Relaxed point defects in Sn2WO5 (P21/c)

Each is one defect in a periodic cell, named by the atoms that it adds and removes. Nearby atoms may have rearranged, and its site needn't be the most stable one. Unless it was free, the lattice is the bulk crystal's, which may come from another functional.

One interstitial Cl atom (ClO80Sn32W16, atomic moments summing to 0.9 μB), loosely relaxed in HSE06:
129
Lattice="4.3439 0 -9.6803 0 13.6506 0 11.5424 0 9.6133" pbc="T T T"
Sn 4.326 2.252 -8.482
O 6.151 5.359 -8.155
O 6.369 10.219 -7.522
Sn 6.589 12.375 -7.342
O 4.427 3.46 -6.719
Sn 4.615 5.655 -6.705
O 5.94 7.765 -6.733
O 3.919 0.966 -6.057
W 6.124 9.274 -5.853
O 4.346 9.833 -5.632
O 6.371 5.29 -5.545
O 7.967 9.361 -5.437
Sn 8.169 2.035 -5.25
W 4.113 2.415 -5.139
O 6.391 11.271 -4.975
O 2.343 3.007 -4.878
O 5.962 2.525 -4.661
O 9.998 10.688 -4.696
W 8.254 11.376 -4.494
Sn 4.082 11.647 -4.456
O 4.379 4.435 -4.143
O 5.984 8.495 -4.076
O 7.999 3.862 -4.019
W 6.241 4.505 -3.788
Sn 10.084 4.755 -3.817
Sn 2.158 4.861 -3.755
O 8.486 12.856 -3.633
O 3.993 1.61 -3.362
O 6.499 5.988 -2.888
Sn 7.73 8.203 -2.893
O 12.214 10.316 -2.771
O 7.871 10.439 -2.842
Sn 12.348 8.179 -2.734
Sn 4.401 8.28 -2.662
O 4.183 10.405 -2.7
Sn 5.724 1.437 -2.178
O 5.948 3.557 -2.107
Sn 10.343 1.327 -1.963
Sn 2.379 1.464 -1.971
O 10.211 3.55 -2.046
O 2.276 3.716 -1.965
O 3.642 12.83 -1.871
O 11.719 12.754 -1.933
O 6.15 8.434 -1.487
O 9.647 5.982 -1.238
O 1.79 6.153 -1.123
W 11.901 11.238 -1.085
Sn 7.972 11.649 -1.101
W 3.871 11.335 -1.001
O 10.127 10.688 -0.884
O 12.132 1.62 -0.831
O 4.143 1.697 -0.775
O 2.098 10.657 -0.848
O 13.784 11.095 -0.686
O 5.731 11.245 -0.615
Sn 13.929 4.826 -0.512
W 9.86 4.491 -0.397
Sn 6.058 4.84 -0.374
W 1.947 4.64 -0.304
O 12.135 9.205 -0.259
O 8.111 3.849 -0.153
O 4.168 9.315 -0.167
O 0.173 4.065 -0.076
O 15.749 9.616 0.007
Cl 0.33 13.253 -0.017
O 11.697 4.38 0.11
O 7.771 9.809 0.069
O 3.795 4.484 0.21
W 13.958 9.029 0.243
Sn 9.822 8.841 0.294
W 6.012 9.18 0.322
O 10.142 2.436 0.541
Sn 1.985 8.845 0.464
O 2.184 2.586 0.56
O 13.735 3.035 0.746
O 11.811 11.957 0.708
O 5.798 3.002 0.817
O 3.733 12.043 0.777
W 11.999 2.356 0.946
Sn 7.916 2.015 1.022
W 4.023 2.433 1.01
O 14.121 7.524 1.07
O 6.214 7.686 1.158
O 9.71 5.229 1.417
O 12.261 0.854 1.81
O 4.205 0.913 1.864
O 13.682 9.98 1.886
Sn 5.553 12.346 1.879
Sn 13.539 12.261 1.931
O 5.693 10.118 1.975
O 9.945 10.112 2.025
Sn 10.201 12.229 2.097
O 11.69 3.27 2.648
Sn 11.474 5.395 2.571
O 3.713 3.338 2.708
Sn 3.586 5.471 2.657
O 8.037 3.197 2.79
Sn 8.149 5.432 2.84
O 9.405 7.668 2.784
O 11.92 12.099 3.325
O 4.089 12.132 3.402
O 7.456 0.771 3.587
Sn 13.791 8.811 3.668
Sn 5.812 8.879 3.733
W 9.665 9.139 3.703
O 7.907 9.77 3.943
O 9.909 5.169 4.013
O 11.536 9.228 4.024
Sn 11.84 2.025 4.4
W 7.671 2.257 4.44
O 9.941 11.109 4.582
O 5.92 2.908 4.662
O 13.568 10.656 4.791
O 9.535 2.381 4.933
W 11.788 11.193 5.053
Sn 7.724 11.595 5.168
O 7.936 4.274 5.359
O 9.55 8.334 5.451
O 11.561 3.84 5.579
W 9.778 4.375 5.782
O 7.527 1.507 6.24
O 11.919 12.542 6.154
Sn 11.292 7.877 6.616
O 11.505 10.058 6.601
O 9.925 5.892 6.667
Sn 9.319 1.319 7.364
O 9.523 3.459 7.468
O 9.782 8.296 8.092
Sn 11.558 11.226 8.318

One interstitial Cl atom (ClO80Sn32W16, charge -1), loosely relaxed in HSE06:
129
Lattice="4.3439 0 -9.6803 0 13.6506 0 11.5424 0 9.6133" pbc="T T T"
Sn 4.352 2.021 -8.581
O 6.255 5.116 -8.082
O 6.359 10.102 -7.587
Sn 6.556 12.22 -7.548
O 4.478 3.197 -6.801
Sn 4.63 5.468 -6.784
O 5.552 7.742 -6.748
O 3.851 0.789 -6.001
W 5.951 9.218 -5.907
O 4.232 9.908 -5.705
O 6.323 5.234 -5.515
O 7.839 9.296 -5.463
Sn 8.185 1.889 -5.15
W 4.092 2.28 -5.163
O 6.294 11.244 -5.076
O 2.344 2.938 -4.931
O 9.885 10.664 -4.83
O 5.947 2.372 -4.646
W 8.142 11.319 -4.582
Sn 4.03 11.721 -4.484
O 4.364 4.292 -4.188
O 5.867 8.464 -4.135
O 7.966 3.782 -4.039
W 6.208 4.405 -3.769
Sn 10.08 4.767 -3.832
Sn 2.172 4.756 -3.707
O 8.381 12.81 -3.731
O 3.938 1.534 -3.359
Sn 7.676 8.184 -3.047
O 6.441 5.893 -2.881
O 7.809 10.413 -2.909
O 4.172 10.406 -2.796
O 12.097 10.373 -2.786
Sn 12.298 8.248 -2.675
Sn 4.331 8.287 -2.598
Sn 5.714 1.326 -2.249
O 5.926 3.455 -2.094
Sn 10.355 1.347 -1.972
O 10.211 3.585 -2.028
O 3.678 12.806 -1.955
O 11.614 12.817 -1.974
Sn 2.385 1.329 -1.901
O 2.292 3.57 -1.94
O 6.174 8.416 -1.56
O 14.074 8.412 -1.541
O 9.65 6.015 -1.225
Sn 7.946 11.727 -1.215
W 3.902 11.297 -1.073
W 11.818 11.311 -1.1
O 1.831 5.988 -1.033
O 10.051 10.729 -0.897
O 4.189 1.544 -0.779
O 12.121 1.647 -0.815
O 2.122 10.753 -0.842
O 5.769 11.238 -0.681
O 13.653 11.212 -0.672
W 9.873 4.525 -0.387
Sn 6.018 4.76 -0.352
Sn 14.018 4.808 -0.443
O 4.197 9.324 -0.374
O 12.069 9.29 -0.263
W 1.996 4.466 -0.241
O 8.121 3.878 -0.128
O 0.215 3.886 -0.029
O 7.793 9.955 0.02
O 11.725 4.417 0.115
O 15.652 9.823 0.061
O 3.833 4.248 0.231
W 6.123 9.173 0.239
Sn 1.991 8.817 0.317
Sn 9.811 8.903 0.309
W 13.926 9.167 0.272
O 2.209 2.34 0.544
O 10.151 2.491 0.558
O 3.795 12.012 0.718
O 11.674 12.057 0.689
O 13.766 3.001 0.758
O 5.825 2.91 0.87
W 4.08 2.241 1.013
W 12.002 2.4 0.965
O 6.739 7.751 0.988
Sn 7.952 2.033 1.054
O 14.133 7.67 1.107
O 9.734 5.286 1.427
Cl 3.914 7.433 1.679
O 4.423 0.716 1.816
O 12.221 0.896 1.836
O 5.608 10.008 1.876
O 13.527 10.092 1.92
Sn 5.553 12.283 1.891
Sn 13.435 12.327 1.864
O 9.948 10.14 2.073
Sn 10.107 12.267 2.135
Sn 11.5 5.453 2.569
O 3.59 2.982 2.715
O 11.706 3.326 2.651
O 8.056 3.246 2.813
Sn 8.183 5.516 2.85
Sn 3.688 5.154 2.875
O 9.467 7.692 2.904
O 3.964 12.078 3.297
O 11.867 12.137 3.293
O 7.503 0.812 3.616
Sn 5.628 8.789 3.645
Sn 13.681 8.925 3.7
W 9.631 9.209 3.764
O 7.879 9.789 3.944
O 9.946 5.195 4.027
O 11.489 9.347 4.195
Sn 11.811 2.029 4.387
W 7.699 2.308 4.453
O 9.883 11.24 4.606
O 5.935 2.916 4.683
O 13.49 10.784 4.868
O 9.55 2.428 4.967
W 11.724 11.385 5.109
Sn 7.595 11.607 5.124
O 7.964 4.339 5.399
O 9.521 8.476 5.549
O 11.584 3.842 5.604
W 9.817 4.453 5.803
O 11.907 12.884 5.944
O 7.557 1.566 6.271
O 10.034 5.956 6.674
Sn 11.29 8.216 6.715
O 11.415 10.446 6.77
Sn 9.332 1.398 7.406
O 9.542 3.525 7.499
Sn 11.552 11.634 8.553

One interstitial S atom (O80SSn32W16, charge -2), loosely relaxed in r2SCAN+rVV10:
129
Lattice="4.3439 0 -9.6803 0 13.6506 0 11.5424 0 9.6133" pbc="T T T"
Sn 4.312 2.036 -8.558
O 6.527 10.028 -7.607
Sn 6.609 12.16 -7.575
O 4.445 3.247 -6.796
Sn 4.591 5.51 -6.832
O 5.771 7.655 -6.81
O 3.82 0.819 -6.018
W 6.055 9.167 -5.937
O 4.313 9.827 -5.784
O 6.219 5.251 -5.488
O 7.94 9.204 -5.449
Sn 8.152 1.949 -5.155
W 4.049 2.309 -5.154
O 6.368 11.172 -5.11
O 2.282 2.945 -4.947
O 9.963 10.617 -4.807
O 5.909 2.406 -4.638
W 8.234 11.282 -4.59
Sn 4.115 11.677 -4.561
O 5.924 8.413 -4.151
O 4.283 4.299 -4.136
O 7.923 3.827 -4.009
Sn 10.033 4.794 -3.797
O 8.484 12.794 -3.769
W 6.146 4.429 -3.741
Sn 2.106 4.752 -3.694
O 11.856 1.56 -3.407
O 3.904 1.56 -3.345
Sn 7.719 8.154 -3.025
O 4.264 10.408 -2.86
O 7.83 10.389 -2.916
O 6.402 5.922 -2.841
O 12.17 10.37 -2.8
Sn 12.331 8.238 -2.639
Sn 4.356 8.292 -2.634
Sn 5.687 1.326 -2.219
O 5.863 3.473 -2.063
Sn 10.33 1.275 -1.962
O 10.182 3.546 -2.028
O 3.853 12.848 -2.045
O 11.615 12.811 -1.989
Sn 2.388 1.253 -1.879
O 2.205 3.518 -1.942
O 6.186 8.378 -1.528
O 9.597 5.99 -1.247
Sn 7.928 11.695 -1.194
O 1.82 5.979 -1.09
W 3.92 11.314 -1.127
W 11.826 11.29 -1.096
O 2.154 10.873 -0.974
O 10.064 10.712 -0.915
O 12.101 1.61 -0.795
O 4.17 1.533 -0.726
O 5.803 11.13 -0.642
O 13.671 11.239 -0.626
W 9.84 4.496 -0.395
Sn 13.974 4.818 -0.425
O 4.143 9.361 -0.449
W 1.977 4.459 -0.258
Sn 5.992 4.812 -0.331
O 12.121 9.283 -0.315
O 8.089 3.851 -0.128
O 0.178 3.913 0.006
O 7.83 9.991 0.047
O 11.699 4.399 0.12
O 15.681 9.831 0.068
O 3.816 4.252 0.173
Sn 9.68 8.857 0.324
W 6.134 9.083 0.274
W 13.975 9.17 0.268
Sn 2.309 8.508 0.432
O 2.178 2.372 0.607
O 10.117 2.459 0.576
O 3.835 12.073 0.661
O 11.674 12.065 0.692
O 13.742 3.004 0.787
O 5.81 2.938 0.902
W 11.972 2.379 0.984
O 7.182 7.845 0.973
Sn 7.905 2.026 1.069
W 4.056 2.278 1.064
O 14.177 7.675 1.147
S 4.453 7.344 1.339
O 9.705 5.28 1.428
O 1.914 5.196 1.579
Sn 5.606 12.261 1.839
Sn 13.472 12.295 1.835
O 4.364 0.764 1.917
O 12.212 0.882 1.877
O 5.669 10.02 1.89
O 13.535 10.09 1.936
O 9.982 10.104 2.075
Sn 10.134 12.236 2.16
Sn 11.461 5.453 2.592
O 3.617 3.127 2.743
O 11.647 3.312 2.675
O 8.02 3.27 2.815
Sn 8.148 5.58 2.818
Sn 3.631 5.308 2.924
O 9.512 7.637 2.901
O 4.031 12.008 3.263
O 11.914 12.103 3.299
O 7.416 0.831 3.6
Sn 5.666 8.678 3.591
Sn 13.722 8.87 3.668
W 9.684 9.168 3.775
O 7.93 9.756 3.945
O 9.893 5.205 4.041
O 11.555 9.304 4.192
Sn 11.766 2.006 4.398
W 7.646 2.327 4.452
O 9.944 11.2 4.624
O 5.878 2.951 4.691
O 13.572 10.729 4.866
O 9.503 2.422 4.971
W 11.803 11.347 5.114
Sn 7.65 11.58 5.115
O 7.914 4.348 5.434
O 11.542 3.823 5.611
O 9.573 8.436 5.558
W 9.772 4.453 5.819
O 12.021 12.849 5.958
O 10.026 5.951 6.708
Sn 11.354 8.191 6.738
O 11.462 10.41 6.781
Sn 9.3 1.379 7.402
O 9.502 3.514 7.528
O 9.789 8.381 8.145
Sn 11.61 11.611 8.573

One interstitial S atom (O80SSn32W16), loosely relaxed in r2SCAN+rVV10:
129
Lattice="4.3439 0 -9.6803 0 13.6506 0 11.5424 0 9.6133" pbc="T T T"
Sn 4.374 2.199 -8.515
O 6.318 10.213 -7.542
Sn 6.512 12.384 -7.414
O 4.484 3.399 -6.772
O 5.877 7.753 -6.755
Sn 4.612 5.599 -6.738
O 8.369 12.135 -6.284
O 3.927 0.912 -6.098
W 6.076 9.262 -5.859
O 6.385 5.28 -5.57
O 4.29 9.834 -5.624
O 7.93 9.353 -5.46
Sn 8.219 2.024 -5.245
W 4.139 2.366 -5.166
O 2.365 2.98 -4.938
O 6.336 11.252 -4.948
O 5.998 2.492 -4.681
O 9.964 10.694 -4.703
W 8.204 11.386 -4.506
Sn 4.061 11.672 -4.447
O 4.39 4.403 -4.192
O 5.957 8.469 -4.082
O 8.024 3.862 -4.024
W 6.255 4.491 -3.808
Sn 2.166 4.826 -3.789
Sn 10.118 4.785 -3.832
O 8.439 12.863 -3.622
O 4.016 1.553 -3.398
O 6.49 5.982 -2.894
Sn 7.728 8.202 -2.906
O 12.155 10.311 -2.761
O 7.857 10.423 -2.834
Sn 12.304 8.164 -2.712
O 4.176 10.384 -2.709
Sn 4.39 8.245 -2.644
Sn 5.746 1.406 -2.197
O 5.949 3.535 -2.119
O 10.262 3.562 -2.067
Sn 10.363 1.338 -1.978
Sn 2.379 1.383 -2.001
O 2.314 3.679 -1.999
O 3.571 12.811 -1.896
O 11.699 12.762 -1.936
O 14.068 8.28 -1.541
O 6.154 8.429 -1.48
O 9.686 5.999 -1.251
O 1.754 6.117 -1.166
W 11.884 11.243 -1.068
Sn 7.957 11.656 -1.107
W 3.846 11.312 -1.016
O 2.064 10.612 -0.85
O 4.153 1.643 -0.79
O 12.173 1.601 -0.849
O 10.101 10.712 -0.834
O 13.766 11.052 -0.687
O 5.7 11.25 -0.613
Sn 13.985 4.819 -0.508
W 9.903 4.5 -0.406
Sn 6.08 4.827 -0.393
W 1.962 4.599 -0.347
O 8.144 3.854 -0.177
O 12.081 9.199 -0.207
O 4.149 9.293 -0.17
O 0.19 3.983 -0.12
S 0.15 13.346 -0.13
O 11.752 4.371 0.105
O 15.726 9.576 0.051
O 7.759 9.837 0.111
O 3.815 4.449 0.183
Sn 9.8 8.841 0.342
W 13.907 9.007 0.296
W 6.004 9.173 0.336
O 10.182 2.427 0.526
Sn 1.965 8.792 0.468
O 2.196 2.538 0.559
O 13.8 3.003 0.742
O 11.837 11.984 0.726
O 5.828 2.974 0.789
O 3.688 12.048 0.765
W 12.046 2.337 0.934
Sn 7.947 2.019 1.011
W 4.047 2.398 0.994
O 14.08 7.494 1.126
O 6.237 7.675 1.175
O 9.755 5.251 1.408
O 1.815 5.331 1.489
O 12.325 0.826 1.806
O 4.238 0.878 1.872
O 13.645 9.981 1.933
Sn 13.592 12.306 1.939
Sn 5.511 12.354 1.887
O 5.637 10.108 1.99
O 9.989 10.136 2.063
Sn 10.207 12.262 2.094
O 11.718 3.256 2.639
Sn 11.53 5.394 2.562
Sn 3.598 5.452 2.622
O 3.737 3.314 2.699
O 8.065 3.234 2.76
Sn 8.185 5.458 2.836
O 9.43 7.703 2.824
O 11.917 12.135 3.354
O 7.47 0.795 3.549
Sn 13.76 8.841 3.741
Sn 5.774 8.879 3.753
W 9.652 9.186 3.753
O 9.958 5.195 4.007
O 7.887 9.803 3.957
O 11.517 9.287 4.18
Sn 11.861 1.995 4.39
W 7.7 2.28 4.422
O 5.945 2.96 4.629
O 9.908 11.187 4.619
O 9.566 2.404 4.899
O 13.539 10.684 4.898
W 11.769 11.311 5.082
Sn 7.668 11.632 5.188
O 7.976 4.317 5.366
O 9.517 8.374 5.505
O 11.608 3.821 5.569
W 9.827 4.405 5.784
O 11.967 12.718 6.085
O 7.534 1.523 6.212
O 10.036 5.917 6.675
Sn 11.282 8.017 6.682
O 11.394 10.25 6.741
Sn 9.365 1.306 7.332
O 9.554 3.466 7.467
Sn 11.538 11.238 8.479

One interstitial S atom (O80SSn32W16, charge +2), loosely relaxed in r2SCAN+rVV10:
129
Lattice="4.3439 0 -9.6803 0 13.6506 0 11.5424 0 9.6133" pbc="T T T"
Sn 4.329 2.195 -8.474
O 6.384 10.252 -7.538
Sn 6.603 12.419 -7.361
O 4.427 3.522 -6.936
Sn 4.569 5.67 -6.789
O 5.971 7.777 -6.819
O 4.009 1.163 -6.574
O 8.451 12.124 -6.254
W 6.136 9.26 -5.882
O 6.382 5.28 -5.647
O 4.332 9.833 -5.648
O 7.974 9.344 -5.445
Sn 8.236 1.994 -5.331
W 4.139 2.428 -5.255
O 2.35 2.937 -4.994
O 6.386 11.25 -4.937
O 6.002 2.491 -4.837
O 10.004 10.664 -4.653
W 8.249 11.379 -4.475
Sn 4.137 11.67 -4.468
O 4.366 4.297 -4.402
O 8.015 3.838 -4.072
O 5.97 8.465 -4.107
W 6.272 4.456 -3.921
Sn 2.092 4.783 -3.792
Sn 10.121 4.775 -3.814
O 4.025 1.414 -3.647
O 8.48 12.857 -3.594
O 6.449 5.921 -2.959
Sn 7.724 8.2 -2.894
O 7.886 10.411 -2.813
Sn 4.375 8.292 -2.69
O 4.196 10.43 -2.71
O 12.209 10.363 -2.683
Sn 12.36 8.211 -2.577
O 5.855 3.482 -2.252
Sn 2.289 1.302 -2.221
Sn 5.661 1.35 -2.234
Sn 10.306 1.303 -2.003
O 10.246 3.547 -2.044
O 2.248 3.566 -2.043
O 11.594 12.792 -1.893
O 3.694 12.884 -1.928
O 6.117 8.433 -1.499
O 14.172 8.351 -1.447
O 1.574 5.975 -1.265
O 9.727 5.99 -1.204
Sn 7.981 11.632 -1.072
W 11.885 11.301 -1.006
W 3.89 11.386 -1.018
O 3.982 1.658 -0.902
O 2.034 10.844 -0.87
O 12.102 1.553 -0.821
O 10.127 10.71 -0.778
O 13.838 11.305 -0.698
O 5.74 11.262 -0.617
Sn 13.947 4.712 -0.471
Sn 6.029 4.758 -0.51
W 1.86 4.503 -0.393
W 9.903 4.477 -0.386
O 0.114 3.762 -0.199
O 8.125 3.86 -0.181
O 12.2 9.323 -0.16
O 4.116 9.371 -0.179
S 0.559 13.632 -0.029
O 3.704 4.348 0.095
O 11.777 4.266 0.123
O 7.768 9.771 0.118
O 15.765 9.906 0.132
W 5.983 9.159 0.32
W 14.03 9.16 0.332
Sn 1.94 8.941 0.408
Sn 9.849 8.865 0.422
O 10.135 2.387 0.59
O 2.042 2.449 0.684
O 13.866 2.734 0.748
O 5.755 2.888 0.661
O 11.833 11.99 0.804
O 3.749 12.072 0.772
W 3.977 2.345 0.918
Sn 7.898 2 1.007
W 11.97 2.259 0.964
O 6.152 7.645 1.138
O 14.304 7.692 1.212
O 9.784 5.209 1.433
O 1.735 5.317 1.387
O 4.215 0.84 1.796
O 12.157 0.765 1.874
Sn 5.585 12.311 1.901
O 5.666 10.089 1.991
O 13.656 10.107 1.993
Sn 13.571 12.326 2.012
O 10.051 10.135 2.164
Sn 10.217 12.271 2.226
Sn 3.561 5.438 2.496
O 3.755 3.291 2.616
Sn 11.545 5.374 2.596
O 11.75 3.235 2.651
O 8.025 3.22 2.761
Sn 8.187 5.451 2.836
O 9.455 7.707 2.9
O 11.967 12.186 3.511
O 7.445 0.776 3.557
Sn 13.836 8.866 3.734
Sn 5.791 8.859 3.763
W 9.648 9.184 3.843
O 9.957 5.182 4.034
O 7.908 9.806 4.006
O 11.547 9.339 4.337
Sn 11.8 1.975 4.417
W 7.677 2.265 4.418
O 5.926 2.939 4.642
O 9.936 11.195 4.686
O 9.539 2.394 4.916
O 13.571 10.698 4.956
W 11.786 11.223 5.169
Sn 7.658 11.648 5.254
O 7.947 4.315 5.357
O 11.582 3.816 5.6
O 9.534 8.378 5.582
W 9.787 4.404 5.804
O 7.507 1.508 6.222
O 11.88 12.505 6.455
O 9.954 5.888 6.744
Sn 11.348 8.004 6.728
O 11.438 10.163 6.857
Sn 9.292 1.293 7.36
O 9.484 3.432 7.477
Sn 11.53 11.475 8.411

One interstitial S atom (O80SSn32W16, charge +4), loosely relaxed in r2SCAN+rVV10:
129
Lattice="4.3439 0 -9.6803 0 13.6506 0 11.5424 0 9.6133" pbc="T T T"
Sn 4.558 2.08 -8.686
O 6.222 9.947 -7.539
Sn 6.348 12.116 -7.489
O 4.59 3.446 -7.013
Sn 5.032 5.457 -6.763
O 5.4 7.53 -6.595
O 4.048 1.027 -6.253
O 8.119 12.087 -6.336
W 5.865 9.119 -5.81
O 6.799 5.296 -5.725
O 4.122 9.779 -5.623
Sn 8.384 2.007 -5.4
O 7.734 9.224 -5.44
W 4.253 2.455 -5.289
O 6.139 11.116 -5.056
O 2.513 3.109 -5.037
O 6.097 2.592 -4.834
O 4.598 4.709 -4.72
O 9.755 10.699 -4.719
W 8.005 11.352 -4.519
Sn 3.938 11.642 -4.467
O 8.187 3.827 -4.031
O 5.82 8.408 -4.04
W 6.491 4.532 -3.949
Sn 10.282 4.812 -3.846
Sn 2.242 4.919 -3.841
O 8.198 12.88 -3.727
O 4.099 1.636 -3.536
O 6.745 6.006 -3.029
Sn 7.648 8.238 -2.883
O 7.608 10.472 -2.846
O 4.073 10.377 -2.716
O 12.013 10.373 -2.677
Sn 4.25 8.236 -2.574
Sn 12.117 8.217 -2.603
Sn 5.863 1.496 -2.324
O 5.887 3.66 -2.341
Sn 2.51 1.373 -2.073
O 2.444 3.678 -2.1
Sn 10.429 1.386 -2.016
O 10.456 3.672 -2.041
O 3.543 12.827 -1.905
O 11.415 12.805 -1.884
O 6.051 8.375 -1.456
O 13.906 8.205 -1.362
O 1.949 6.118 -1.288
O 9.886 6.122 -1.195
Sn 7.732 11.682 -1.08
W 3.762 11.309 -1.03
W 11.582 11.283 -1.013
O 4.278 1.671 -0.913
O 12.217 1.556 -0.799
O 1.986 10.656 -0.822
O 9.856 10.717 -0.812
Sn 14.095 4.507 -0.623
O 13.544 11.066 -0.563
O 5.598 11.201 -0.586
W 2.122 4.61 -0.463
Sn 6.199 4.909 -0.528
W 10.102 4.608 -0.399
O 0.289 4.036 -0.217
O 8.341 4.002 -0.191
O 4.022 9.245 -0.193
O 11.888 9.263 -0.223
O 3.975 4.489 0.04
O 12.076 4.466 0.027
O 15.543 9.743 0.076
O 7.617 9.835 0.149
W 13.753 9.312 0.24
Sn 1.851 8.78 0.334
Sn 9.607 8.826 0.444
W 5.887 9.123 0.355
O 2.354 2.601 0.492
O 10.345 2.593 0.554
O 5.997 3.007 0.619
O 13.955 2.913 0.724
S 15.055 6.377 0.822
O 3.604 12.02 0.759
O 11.61 12.015 0.77
W 4.22 2.415 0.877
Sn 8.102 2.115 0.983
W 12.155 2.339 0.958
O 14.059 7.531 1.233
O 6.174 7.625 1.177
O 2.05 5.382 1.39
O 10.023 5.286 1.465
O 4.383 0.909 1.767
O 12.354 0.836 1.868
Sn 5.382 12.275 1.947
O 13.418 9.861 1.991
O 5.467 10.03 2.007
Sn 13.339 12.363 1.996
O 9.823 10.098 2.176
Sn 9.988 12.22 2.241
Sn 3.958 5.483 2.406
O 3.995 3.358 2.574
O 11.88 3.296 2.654
Sn 11.723 5.426 2.697
O 8.277 3.227 2.816
Sn 8.356 5.511 2.822
O 9.326 7.666 2.952
O 11.78 12.108 3.395
O 7.618 0.783 3.569
Sn 5.602 8.836 3.785
Sn 13.597 8.786 3.85
W 9.519 9.161 3.879
O 7.748 9.754 4.087
O 10.089 5.308 4.186
O 11.385 9.25 4.3
Sn 12.028 2.032 4.404
W 7.826 2.267 4.431
O 6.085 2.923 4.626
O 9.788 11.182 4.685
O 13.405 10.664 4.929
O 9.727 2.45 5.011
W 11.646 11.292 5.187
Sn 7.51 11.626 5.221
O 8.088 4.285 5.42
O 11.747 3.879 5.601
O 9.394 8.358 5.656
W 9.927 4.325 5.814
O 11.896 12.757 6.092
O 7.671 1.486 6.229
Sn 11.163 8.137 6.829
O 11.285 10.33 6.849
O 9.962 5.584 7.166
Sn 9.401 1.109 7.41
O 9.711 3.194 7.511
Sn 11.531 11.606 8.545

One interstitial S atom (O80SSn32W16, charge -1, atomic moments summing to 0.9 μB), loosely relaxed in r2SCAN+rVV10:
129
Lattice="4.3439 0 -9.6803 0 13.6506 0 11.5424 0 9.6133" pbc="T T T"
Sn 4.371 2.21 -8.434
O 6.143 5.338 -8.163
O 6.337 10.244 -7.563
Sn 6.536 12.421 -7.432
O 5.922 7.771 -6.785
O 4.461 3.483 -6.708
Sn 4.611 5.659 -6.711
O 8.4 12.146 -6.294
O 3.943 0.989 -6.125
W 6.105 9.283 -5.888
O 4.316 9.831 -5.653
O 6.372 5.319 -5.527
O 7.952 9.371 -5.475
Sn 8.191 2.039 -5.222
W 4.131 2.42 -5.134
O 6.356 11.265 -4.966
O 2.347 3.001 -4.898
O 9.984 10.691 -4.709
O 5.991 2.531 -4.646
W 8.228 11.395 -4.526
Sn 4.053 11.663 -4.485
O 4.379 4.435 -4.115
O 5.979 8.478 -4.107
O 8.018 3.879 -3.997
W 6.245 4.517 -3.769
Sn 10.101 4.766 -3.802
Sn 2.146 4.834 -3.748
O 8.471 12.868 -3.632
O 4.01 1.57 -3.373
O 6.495 6.002 -2.85
Sn 7.742 8.224 -2.92
O 7.866 10.432 -2.85
O 12.192 10.319 -2.792
Sn 12.322 8.182 -2.728
Sn 4.409 8.274 -2.673
O 4.201 10.409 -2.727
Sn 5.729 1.417 -2.175
O 5.954 3.547 -2.08
Sn 10.359 1.285 -1.96
Sn 2.365 1.37 -1.988
O 10.245 3.522 -2.05
O 2.294 3.679 -1.967
O 11.701 12.764 -1.96
O 3.605 12.837 -1.916
O 6.164 8.449 -1.502
O 9.681 5.962 -1.241
O 1.744 6.12 -1.143
W 11.889 11.242 -1.084
Sn 7.987 11.65 -1.115
W 3.872 11.337 -1.027
O 10.097 10.683 -0.884
O 12.164 1.567 -0.829
O 4.134 1.655 -0.762
O 2.104 10.678 -0.844
O 13.745 11.093 -0.675
O 5.732 11.262 -0.609
Sn 13.975 4.785 -0.492
W 9.894 4.463 -0.393
Sn 6.077 4.828 -0.355
W 1.945 4.602 -0.318
O 12.105 9.2 -0.266
O 8.131 3.833 -0.154
O 4.167 9.319 -0.188
O 0.175 3.986 -0.101
O 15.735 9.645 0.019
S 0.098 13.565 0.013
O 11.742 4.335 0.12
O 7.776 9.826 0.081
O 3.803 4.459 0.21
Sn 9.827 8.831 0.286
W 13.959 9.044 0.251
W 6.015 9.191 0.319
Sn 1.937 8.858 0.42
O 10.167 2.397 0.546
O 2.178 2.552 0.591
O 11.794 11.988 0.704
O 5.816 2.984 0.828
O 13.797 2.959 0.755
O 3.723 12.087 0.755
Sn 7.922 2.003 1.037
W 12.03 2.313 0.954
W 4.028 2.413 1.02
O 14.153 7.529 1.081
O 6.234 7.689 1.162
O 9.746 5.21 1.426
O 12.298 0.811 1.84
O 4.219 0.895 1.902
O 13.634 9.979 1.9
Sn 13.549 12.283 1.945
Sn 5.542 12.364 1.876
O 5.665 10.128 1.979
O 9.954 10.103 2.014
Sn 10.187 12.232 2.107
Sn 11.508 5.375 2.589
O 11.714 3.24 2.657
O 3.71 3.332 2.729
Sn 3.581 5.468 2.655
O 8.053 3.216 2.78
Sn 8.174 5.438 2.845
O 9.407 7.646 2.783
O 11.9 12.09 3.319
O 7.437 0.782 3.559
Sn 13.768 8.816 3.68
Sn 5.806 8.883 3.731
W 9.663 9.13 3.703
O 7.89 9.768 3.93
O 9.938 5.172 4.03
O 11.529 9.215 4.044
Sn 11.861 1.986 4.416
W 7.681 2.259 4.444
O 5.926 2.947 4.643
O 9.917 11.111 4.581
O 13.561 10.643 4.836
O 9.552 2.38 4.908
W 11.775 11.215 5.074
Sn 7.709 11.603 5.152
O 7.956 4.282 5.386
O 9.535 8.327 5.46
O 11.59 3.813 5.589
W 9.803 4.369 5.809
O 11.956 12.628 6.105
O 7.518 1.501 6.226
O 11.443 10.144 6.648
O 9.983 5.878 6.711
Sn 11.292 7.97 6.653
Sn 9.353 1.247 7.358
O 9.55 3.416 7.487
O 9.753 8.3 8.098
Sn 11.543 11.408 8.357
